Relaxed structures: R-3m PtCoO2(11-20) on Cmcm Zr3AlN(001)

2 cells of PtCoO2(11-20) on 3 of Zr3AlN(001), with [1-10-1] along [1-10]; the film is strained by +3.4% and −3.0% in the plane and +0.2% along its normal. The learned potential PET-MAD placed the film on the substrate, for up to three pairs of terminations. DFT then relaxed up to 6 Å on each side of the interface, with the rest of the substrate held and the rest of the film rigid, and the same atoms of each slab alone.

The interface (9 Al, 18 Co, 9 N, 36 O, 18 Pt and 27 Zr atoms), relaxed in r2SCAN+rVV10:
117
Lattice="-1.6806 5.7634 0 -10.0835 0 0 0 0 38.4" pbc="T T F"
Al -10.084 2.862 6.895
Al -6.723 2.862 6.895
Al -3.362 2.862 6.895
Zr -8.406 5.264 7.107
Zr -5.045 5.264 7.107
Zr -1.684 5.264 7.107
Zr -8.405 1.478 8.838
Zr -5.044 1.478 8.838
Zr -1.683 1.478 8.838
N -8.406 5.746 9.242
N -5.045 5.746 9.242
N -1.683 5.746 9.242
Zr -10.086 4.288 9.6
Zr -6.724 4.288 9.6
Zr -3.363 4.288 9.6
Zr -10.084 0.529 11.449
Zr -6.722 0.529 11.449
Zr -3.361 0.529 11.449
Al -8.403 2.848 11.468
Al -5.042 2.848 11.468
Al -1.681 2.848 11.468
Zr -10.084 4.301 13.31
Zr -6.722 4.301 13.31
Zr -3.361 4.301 13.31
N -6.722 0 13.692
N -3.361 0 13.692
N 0 0 13.692
Zr -8.423 1.459 14.043
Zr -1.678 1.439 14.111
Zr -5.027 1.474 14.166
Al -6.895 2.934 15.805
Zr -8.469 5.235 15.897
Zr -1.63 5.306 15.939
Al -3.136 2.917 16.046
Zr -5.01 5.112 15.962
Al -10.078 2.832 16.107
Zr -5.123 1.622 17.627
N -6.608 0.05 17.913
N -3.689 0.046 17.917
Zr -1.656 1.156 18.095
N -11.635 5.631 18.109
Zr -8.418 1.653 18.327
O -6.527 2.766 18.718
Zr -9.943 4.494 18.678
Zr -2.794 3.886 18.859
Zr -6.752 4.798 19.119
O -8.921 3.084 19.87
Co -10.763 2.54 20.021
O -2.418 1.828 20.056
Co -5.711 2.102 20.258
O -4.258 3.538 20.302
Pt -4.214 5.562 20.41
Pt -7.433 0.302 20.652
Co -8.316 2.485 21.623
O -6.682 3.431 21.587
O -10.017 1.687 21.677
Co -3.277 2.627 21.675
O -1.612 3.535 21.659
Pt -1.605 5.494 21.721
O -4.879 1.631 21.805
Pt -6.642 5.44 21.78
O -2.428 1.7 23.099
Co -5.816 2.604 23.099
Co -0.766 2.621 23.072
O -9.178 3.535 23.078
O -4.131 3.525 23.105
Pt -4.119 5.491 23.144
O -7.5 1.702 23.155
Pt -9.186 5.489 23.204
O -10.013 1.705 24.514
O -4.969 1.702 24.527
Co -8.349 2.627 24.516
Co -3.293 2.616 24.516
O -6.676 3.537 24.515
O -1.629 3.536 24.511
Pt -6.662 5.494 24.531
Pt -1.628 5.5 24.521
O -7.495 1.696 25.931
O -2.453 1.696 25.931
Co -5.825 2.621 25.931
Co -0.783 2.621 25.931
O -9.198 3.546 25.93
O -4.156 3.546 25.93
Pt -9.187 5.503 25.931
Pt -4.146 5.503 25.931
O -10.012 1.701 27.33
O -4.971 1.701 27.33
Co -8.346 2.621 27.334
Co -3.304 2.621 27.334
O -6.679 3.541 27.329
O -1.637 3.541 27.329
Pt -6.668 5.502 27.314
Pt -1.626 5.502 27.314
O -7.49 1.704 28.728
O -2.448 1.704 28.728
Co -5.825 2.621 28.728
Co -0.783 2.621 28.728
O -9.202 3.539 28.727
O -4.16 3.539 28.727
Pt -9.189 5.503 28.67
Pt -4.147 5.503 28.67
O -9.983 1.686 30.138
O -4.941 1.686 30.138
O -6.707 3.558 30.133
O -1.665 3.558 30.133
Co -8.345 2.622 30.195
Co -3.304 2.622 30.195
Pt -6.666 5.504 30.181
Pt -1.624 5.504 30.181
Pt -9.182 5.504 31.327
Pt -4.141 5.504 31.327
Co -5.824 2.626 31.44
Co -0.782 2.626 31.44
O -7.409 1.675 31.502
O -2.367 1.675 31.502
O -9.278 3.569 31.502
O -4.237 3.569 31.502

The strained slab of R-3m PtCoO2(11-20) alone (18 Co, 36 O and 18 Pt atoms), relaxed in r2SCAN+rVV10:
72
Lattice="-1.6806 5.7634 0 -10.0835 0 0 0 0 25.6" pbc="T T F"
O -7.422 1.643 7.196
O -2.38 1.643 7.196
O -9.285 3.519 7.196
O -4.243 3.519 7.196
Co -5.832 2.581 7.265
Co -0.79 2.581 7.265
Pt -9.192 5.463 7.371
Pt -4.151 5.463 7.371
Co -8.353 2.581 8.518
Co -3.312 2.581 8.518
O -10.004 1.652 8.585
O -4.962 1.652 8.585
O -6.703 3.511 8.584
O -1.661 3.511 8.584
Pt -6.673 5.463 8.56
Pt -1.631 5.463 8.56
O -7.497 1.664 9.999
O -2.455 1.664 9.999
Co -5.833 2.581 9.996
Co -0.791 2.581 9.996
O -9.21 3.498 9.999
O -4.169 3.498 9.999
Pt -9.193 5.463 10.059
Pt -4.151 5.463 10.059
O -10.02 1.662 11.397
O -4.979 1.662 11.397
Co -8.354 2.581 11.391
Co -3.312 2.581 11.391
O -6.687 3.5 11.397
O -1.645 3.5 11.397
Pt -6.672 5.463 11.393
Pt -1.63 5.463 11.393
O -7.503 1.656 12.804
O -2.461 1.656 12.804
Co -5.833 2.581 12.804
Co -0.791 2.581 12.804
O -9.206 3.506 12.803
O -4.164 3.506 12.803
Pt -9.195 5.463 12.804
Pt -4.154 5.463 12.804
O -10.02 1.661 14.203
O -4.979 1.661 14.203
Co -8.354 2.581 14.207
Co -3.312 2.581 14.207
O -6.687 3.501 14.202
O -1.645 3.501 14.202
Pt -6.676 5.463 14.187
Pt -1.634 5.463 14.187
Pt -9.197 5.463 15.543
Pt -4.155 5.463 15.543
O -7.498 1.664 15.601
O -2.456 1.664 15.601
Co -5.833 2.581 15.601
Co -0.791 2.581 15.601
O -9.21 3.499 15.6
O -4.168 3.499 15.6
O -9.991 1.646 17.011
O -4.949 1.646 17.011
O -6.714 3.518 17.006
O -1.673 3.518 17.006
Co -8.353 2.582 17.068
Co -3.312 2.582 17.068
Pt -6.674 5.464 17.054
Pt -1.632 5.464 17.054
Pt -9.19 5.464 18.201
Pt -4.149 5.464 18.201
Co -5.832 2.586 18.313
Co -0.79 2.586 18.313
O -7.417 1.635 18.375
O -2.375 1.635 18.375
O -9.286 3.529 18.375
O -4.245 3.529 18.375

The interface (9 Al, 18 Co, 9 N, 36 O, 18 Pt and 27 Zr atoms), relaxed in r2SCAN+rVV10:
117
Lattice="-1.6806 5.7634 0 -10.0835 0 0 0 0 38.4" pbc="T T F"
Zr -10.084 4.277 7.007
Zr -6.723 4.277 7.007
Zr -3.362 4.277 7.007
N -8.409 5.654 7.239
N -5.047 5.654 7.239
N -1.686 5.654 7.239
Zr -8.406 1.387 7.691
Zr -5.045 1.387 7.691
Zr -1.684 1.387 7.691
Al -10.082 2.875 9.51
Al -6.721 2.875 9.51
Al -3.36 2.875 9.51
Zr -8.402 5.211 9.566
Zr -5.041 5.211 9.566
Zr -1.68 5.211 9.566
Zr -8.404 1.462 11.397
Zr -5.043 1.462 11.397
Zr -1.682 1.462 11.397
N -6.722 0 11.783
N -3.361 0 11.783
N 0 0 11.783
Zr -10.084 4.301 12.165
Zr -6.722 4.301 12.165
Zr -3.361 4.301 12.165
Zr -10.134 0.484 14.035
Zr -6.684 0.518 13.985
Al -8.398 2.859 13.973
Al -5.002 2.874 14.045
Zr -3.353 0.477 14.059
Al -1.733 2.844 14.065
Zr -10.085 4.254 15.901
Zr -6.718 4.297 15.949
Zr -3.384 4.279 16.071
N -8.399 5.758 16.132
N -1.702 5.726 16.323
Zr -8.431 1.425 16.407
N -5.035 5.753 16.379
Zr -5.026 1.499 16.588
Zr -1.661 1.474 16.719
Zr -8.436 5.606 18.348
Al -9.635 2.783 18.476
Al -6.951 2.926 18.552
Zr -11.554 5.131 18.577
Zr -5.388 5.447 18.675
Al -3.276 2.568 18.818
O -10.819 3.629 20.093
O -5.655 3.598 20.07
Co -3.887 4.395 20.117
O -7.272 5.371 20.144
Pt -5.543 1.597 20.173
Pt -0.858 1.612 20.202
Co -9.107 4.364 20.199
O -2.402 5.427 20.367
Co -6.481 4.438 21.612
O -4.832 5.362 21.627
Pt -8.141 1.562 21.706
Pt -3.151 1.566 21.725
O -8.122 3.514 21.674
O -3.105 3.52 21.735
Co -1.472 4.469 21.686
O -9.883 5.366 21.667
Pt -5.648 1.564 23.034
O -5.643 3.53 23.035
Co -9 4.445 23.049
O -7.328 5.363 23.033
Pt -0.597 1.574 23.054
O -10.671 3.531 23.052
Co -3.978 4.457 23.058
O -2.302 5.375 23.084
Pt -8.167 1.567 24.469
Pt -3.139 1.571 24.47
O -8.152 3.531 24.465
O -3.119 3.535 24.468
Co -6.491 4.449 24.457
Co -1.446 4.448 24.47
O -9.864 5.367 24.463
O -4.834 5.372 24.468
Pt -5.651 1.568 25.868
Pt -0.609 1.568 25.868
O -10.68 3.525 25.869
O -5.639 3.525 25.869
Co -9.01 4.45 25.868
Co -3.969 4.45 25.868
O -7.342 5.375 25.868
O -2.3 5.375 25.868
Pt -8.173 1.568 27.252
Pt -3.132 1.568 27.252
O -8.156 3.53 27.268
O -3.115 3.53 27.268
Co -6.49 4.45 27.271
Co -1.448 4.45 27.271
O -9.865 5.37 27.266
O -4.823 5.37 27.266
Pt -5.653 1.569 28.608
Pt -0.611 1.569 28.608
O -10.676 3.533 28.665
O -5.634 3.533 28.665
Co -9.011 4.45 28.665
Co -3.969 4.45 28.665
O -7.346 5.368 28.664
O -2.304 5.368 28.664
Pt -8.171 1.569 30.119
Pt -3.129 1.569 30.119
O -8.127 3.515 30.075
O -3.085 3.515 30.075
Co -6.489 4.451 30.132
Co -1.448 4.451 30.132
O -9.892 5.387 30.071
O -4.851 5.387 30.071
Pt -5.646 1.57 31.265
Pt -0.604 1.57 31.265
O -10.595 3.504 31.44
O -5.553 3.504 31.44
Co -9.01 4.455 31.378
Co -3.968 4.455 31.378
O -7.422 5.398 31.439
O -2.381 5.398 31.439
